Relaxed structures: Fm-3m NbN(100) on Fm-3m Al(100)

4 cells of NbN(100) on 5 of Al(100), with [01-1] along [01-3]; the film is strained by +1.0% and +1.0% in the plane and −0.1% along its normal. The learned potential PET-MAD placed the film on the substrate, for up to three pairs of terminations. DFT then relaxed up to 6 Å on each side of the interface, with the rest of the substrate held and the rest of the film rigid, and the same atoms of each slab alone.

The interface (30 Al, 24 N and 24 Nb atoms), relaxed in r2SCAN+rVV10:
78
Lattice="2.8127 5.6254 0 -5.6254 2.8127 0 0 0 38.4" pbc="T T F"
Al -1.409 1.403 7.375
Al -4.221 4.216 7.375
Al -1.409 4.216 7.375
Al 1.404 4.216 7.375
Al -1.409 7.028 7.375
Al -2.815 2.811 9.404
Al -0.002 2.811 9.404
Al -2.815 5.624 9.404
Al -0.003 5.624 9.404
Al 2.81 5.624 9.404
Al -1.407 1.406 11.418
Al -4.219 4.219 11.418
Al -1.407 4.219 11.418
Al 1.406 4.219 11.418
Al -1.407 7.031 11.418
Al -2.824 2.823 13.386
Al 0 2.812 13.382
Al -2.802 5.614 13.388
Al 0.009 5.636 13.389
Al 2.798 5.617 13.39
Al -1.402 7.034 15.336
Al -1.377 1.426 15.375
Al -1.398 4.18 15.37
Al 1.369 4.206 15.361
Al -4.238 4.252 15.359
Al -5.598 2.828 17.266
Al -2.812 2.797 17.298
Al -0.027 5.602 17.262
Al -2.839 5.652 17.258
Al 0.016 2.798 17.858
N 0.069 2.727 19.828
N 1.549 5.592 19.892
Nb -2.127 1.916 19.957
Nb -4.666 3.35 19.963
N -2.687 4.168 20.013
Nb -0.623 4.94 19.992
Nb -3.475 6.381 19.989
N -1.386 6.927 19.962
Nb 0.152 2.872 22
N -1.909 2.002 22.108
N -4.95 3.511 22.109
Nb 1.428 5.435 22.067
N -3.314 6.2 22.149
Nb -1.264 7.079 22.128
Nb -2.776 4.03 22.15
N -0.728 4.907 22.163
N 0.027 2.63 24.24
Nb -2.157 2.134 24.304
Nb -4.689 3.406 24.284
N -2.652 4.304 24.33
Nb -0.443 4.774 24.327
N 1.563 5.694 24.28
Nb -3.584 6.343 24.322
N -1.38 6.854 24.314
N -2.021 2.046 26.467
Nb 0.088 2.749 26.467
N -4.834 3.452 26.467
Nb -2.724 4.155 26.467
N -0.615 4.858 26.467
Nb 1.495 5.562 26.467
N -3.427 6.265 26.467
Nb -1.318 6.968 26.467
N 0.098 2.759 28.625
N -2.715 4.165 28.625
N 1.504 5.571 28.625
N -1.309 6.978 28.625
Nb -2.013 2.056 28.798
Nb -4.826 3.462 28.798
Nb -0.607 4.869 28.798
Nb -3.42 6.275 28.798
Nb 0.09 2.754 30.72
Nb -2.723 4.16 30.72
Nb 1.496 5.566 30.72
Nb -1.317 6.973 30.72
N -2.017 2.05 30.992
N -4.83 3.456 30.992
N -0.611 4.863 30.992
N -3.424 6.269 30.992

The strained slab of Fm-3m NbN(100) alone (24 N and 24 Nb atoms), relaxed in r2SCAN+rVV10:
48
Lattice="2.8127 5.6254 0 -5.6254 2.8127 0 0 0 25.6" pbc="T T F"
N 0.091 2.726 7.164
N -2.758 4.15 7.169
N 1.461 5.556 7.169
N -1.316 6.946 7.164
Nb -2.021 2.076 7.463
Nb -4.87 3.401 7.461
Nb -0.65 4.808 7.461
Nb -3.427 6.294 7.463
N -2.094 1.896 9.515
Nb -0.045 2.786 9.453
N -4.781 3.554 9.513
Nb -2.611 4.069 9.455
N -0.562 4.961 9.513
Nb 1.607 5.476 9.455
N -3.501 6.115 9.515
Nb -1.452 7.005 9.453
N 0.194 2.679 11.648
N -2.861 4.208 11.649
N 1.358 5.615 11.649
N -1.212 6.898 11.648
Nb -1.966 2.182 11.709
Nb -4.921 3.301 11.707
Nb -0.702 4.707 11.707
Nb -3.373 6.401 11.709
N -2.026 2.01 13.845
Nb 0.084 2.713 13.845
N -4.838 3.416 13.845
Nb -2.729 4.119 13.845
N -0.619 4.823 13.845
Nb 1.49 5.526 13.845
N -3.432 6.229 13.845
Nb -1.323 6.932 13.845
N 0.093 2.723 16.003
N -2.72 4.129 16.003
N 1.499 5.535 16.003
N -1.313 6.942 16.003
Nb -2.018 2.02 16.176
Nb -4.83 3.426 16.176
Nb -0.611 4.833 16.176
Nb -3.424 6.239 16.176
Nb 0.085 2.718 18.098
Nb -2.727 4.124 18.098
Nb 1.492 5.53 18.098
Nb -1.321 6.937 18.098
N -2.022 2.014 18.37
N -4.835 3.42 18.37
N -0.616 4.827 18.37
N -3.428 6.233 18.37
